Relaxed structures: Au4In3Sb

The amount of Hg in Au4In3Sb was varied, by putting it in place of one Au atom (next to 2 Au, 3 In and 4 Sb) in cells of 32, 16 and 8 atoms. In each cell the atoms and the lattice relaxed.

Au4In3Sb (Pmm2), relaxed in r2SCAN:
{"group": "Pmm2", "cell": {"a": 3.895, "b": 4.144, "c": 10.663}, "sites": [["Au", "1a", 0, 0, 0.9933], ["Au", "1b", 0, 0.5, 0.1887], ["Au", "1c", 0.5, 0, 0.501], ["Au", "1d", 0.5, 0.5, 0.687], ["In", "1a", 0, 0, 0.7295], ["In", "1b", 0, 0.5, 0.4501], ["In", "1c", 0.5, 0, 0.239], ["Sb", "1d", 0.5, 0.5, 0.9482]]}

Au4In3Sb (Pmm2), relaxed in PBEsol:
{"group": "Pmm2", "cell": {"a": 3.823, "b": 4.153, "c": 10.548}, "sites": [["Au", "1a", 0, 0, 0.9969], ["Au", "1b", 0, 0.5, 0.186], ["Au", "1c", 0.5, 0, 0.5022], ["Au", "1d", 0.5, 0.5, 0.6844], ["In", "1a", 0, 0, 0.731], ["In", "1b", 0, 0.5, 0.4492], ["In", "1c", 0.5, 0, 0.239], ["Sb", "1d", 0.5, 0.5, 0.9482]]}

Au4In3Sb (Pmm2), relaxed in HSE12s+SOC:
{"group": "Pmm2", "cell": {"a": 3.803, "b": 4.233, "c": 10.578}, "sites": [["Au", "1a", 0, 0, 0.9981], ["Au", "1b", 0, 0.5, 0.185], ["Au", "1c", 0.5, 0, 0.504], ["Au", "1d", 0.5, 0.5, 0.6824], ["In", "1a", 0, 0, 0.7322], ["In", "1b", 0, 0.5, 0.4484], ["In", "1c", 0.5, 0, 0.2405], ["Sb", "1d", 0.5, 0.5, 0.9462]]}

Au4In3Sb (Pmm2), relaxed in HSE06:
{"group": "Pmm2", "cell": {"a": 3.798, "b": 4.26, "c": 10.621}, "sites": [["Au", "1a", 0, 0, 0.9979], ["Au", "1b", 0, 0.5, 0.1853], ["Au", "1c", 0.5, 0, 0.5035], ["Au", "1d", 0.5, 0.5, 0.6826], ["In", "1a", 0, 0, 0.7323], ["In", "1b", 0, 0.5, 0.4487], ["In", "1c", 0.5, 0, 0.2402], ["Sb", "1d", 0.5, 0.5, 0.9464]]}

Hg substituting for Au (next to 2 Au, 3 In and 4 Sb) in Au4In3Sb (Pmm2), 6.25% Hg, relaxed in r2SCAN:
{"group": "Fmm2", "cell": {"a": 8.272, "b": 15.765, "c": 21.416}, "sites": [["Au", "4a", 0, 0, 0.5024], ["Au", "8b", 0.25, 0.25, 0.4052], ["Au", "8c", 0, 0.1255, 0.7492], ["Au", "8c", 0, 0.1257, 0.2492], ["Au", "8c", 0, 0.2436, 0.0052], ["Au", "8d", 0.2476, 0, 0.4039], ["Au", "16e", 0.249, 0.1249, 0.6559], ["Hg", "4a", 0, 0, 0.003], ["In", "4a", 0, 0, 0.1405], ["In", "4a", 0, 0, 0.6356], ["In", "8b", 0.25, 0.25, 0.2751], ["In", "8c", 0, 0.1258, 0.3792], ["In", "8c", 0, 0.1259, 0.8788], ["In", "8c", 0, 0.249, 0.1382], ["In", "8d", 0.2489, 0, 0.7736], ["Sb", "16e", 0.2354, 0.1314, 0.5265]]}

Hg substituting for Au (next to 2 Au, 3 In and 4 Sb) in Au4In3Sb (Pmm2), 6.25% Hg, relaxed in PBEsol:
{"group": "Fmm2", "cell": {"a": 8.28, "b": 15.512, "c": 21.124}, "sites": [["Au", "4a", 0, 0, 0.4987], ["Au", "8b", 0.25, 0.25, 0.0939], ["Au", "8c", 0, 0.1252, 0.2513], ["Au", "8c", 0, 0.1253, 0.7512], ["Au", "8c", 0, 0.2422, 0.998], ["Au", "8d", 0.2486, 0, 0.5937], ["Au", "16e", 0.2493, 0.1253, 0.3428], ["Hg", "4a", 0, 0, 0.9972], ["In", "4a", 0, 0, 0.3646], ["In", "4a", 0, 0, 0.8604], ["In", "8b", 0.25, 0.25, 0.2251], ["In", "8c", 0, 0.1256, 0.6201], ["In", "8c", 0, 0.1257, 0.1207], ["In", "8c", 0, 0.2489, 0.8639], ["In", "8d", 0.2491, 0, 0.2252], ["Sb", "16e", 0.2344, 0.1307, 0.4739]]}

Hg substituting for Au (next to 2 Au, 3 In and 4 Sb) in Au4In3Sb (Pmm2), 12.5% Hg, relaxed in r2SCAN:
16
Lattice="-3.9846 4.1029 0 -3.9846 -4.1029 0 3.9846 0 10.807" pbc="T T T"
Au -3.985 -2.008 2.086
Au -3.985 2.008 2.086
In -5.981 0 2.631
In -1.988 0 2.631
In -3.985 -2.055 4.871
In -3.985 2.055 4.871
Au -1.962 0 5.417
Au 1.962 0 5.417
Au -1.992 -2.051 7.45
Au -1.992 2.051 7.45
In -3.985 0 7.683
In 0 0 7.896
Sb -1.992 -2.051 10.205
Sb -1.992 2.051 10.205
Au 0 0 10.721
Hg -3.985 0 10.766

Hg substituting for Au (next to 2 Au, 3 In and 4 Sb) in Au4In3Sb (Pmm2), 12.5% Hg, relaxed in PBEsol:
16
Lattice="-3.9011 4.1357 0 -3.9011 -4.1357 0 3.9011 0 10.6188" pbc="T T T"
Au -3.901 -2.031 2.007
Au -3.901 2.031 2.007
In -5.851 0 2.575
In -1.952 0 2.575
In -3.901 -2.05 4.781
In -3.901 2.05 4.781
Au -1.902 0 5.338
Au 1.902 0 5.338
Au -1.951 -2.068 7.278
Au -1.951 2.068 7.278
In -3.901 0 7.611
In 0 0 7.772
Sb -1.951 -2.068 10.033
Sb -1.951 2.068 10.033
Hg -3.901 0 10.615
Au 0 0 10.58

Hg substituting for Au (next to 2 Au, 3 In and 4 Sb) in Au4In3Sb (Pmm2), 25% Hg, relaxed in r2SCAN:
8
Lattice="4.0323 0 0 0 4.1301 0 0 0 10.8628" pbc="T T T"
Au 0 2.065 2.154
In 2.016 0 2.666
In 0 2.065 4.937
Au 2.016 0 5.436
Au 2.016 2.065 7.464
In 0 0 7.768
Sb 2.016 2.065 10.204
Hg 0 0 10.827

Hg substituting for Au (next to 2 Au, 3 In and 4 Sb) in Au4In3Sb (Pmm2), 25% Hg, relaxed in PBEsol:
8
Lattice="3.9542 0 0 0 4.1683 0 0 0 10.6168" pbc="T T T"
Au 0 2.084 2.04
In 1.977 0 2.586
In 0 2.084 4.811
Au 1.977 0 5.332
Au 1.977 2.084 7.263
In 0 0 7.639
Sb 1.977 2.084 10.01
Hg 0 0 10.608

Hg substituting for Au (next to 2 Au, 3 In and 4 Sb) in Au4In3Sb (Pmm2), 25% Hg, relaxed in HSE12s+SOC:
8
Lattice="3.9741 0 0 0 4.216 0 0 0 10.6669" pbc="T T T"
Hg 0 0 0.008
Au 0 2.108 2.047
In 1.987 0 2.624
In 0 2.108 4.826
Au 1.987 0 5.374
Au 1.987 2.108 7.284
In 0 0 7.67
Sb 1.987 2.108 10.029

Hg substituting for Au (next to 2 Au, 3 In and 4 Sb) in Au4In3Sb (Pmm2), 25% Hg, relaxed in HSE06:
8
Lattice="3.9993 0 0 0 4.2225 0 0 0 10.6998" pbc="T T T"
Au 0 2.111 2.053
In 2 0 2.625
In 0 2.111 4.843
Au 2 0 5.385
Au 2 2.111 7.326
In 0 0 7.68
Sb 2 2.111 10.082
Hg 0 0 10.688
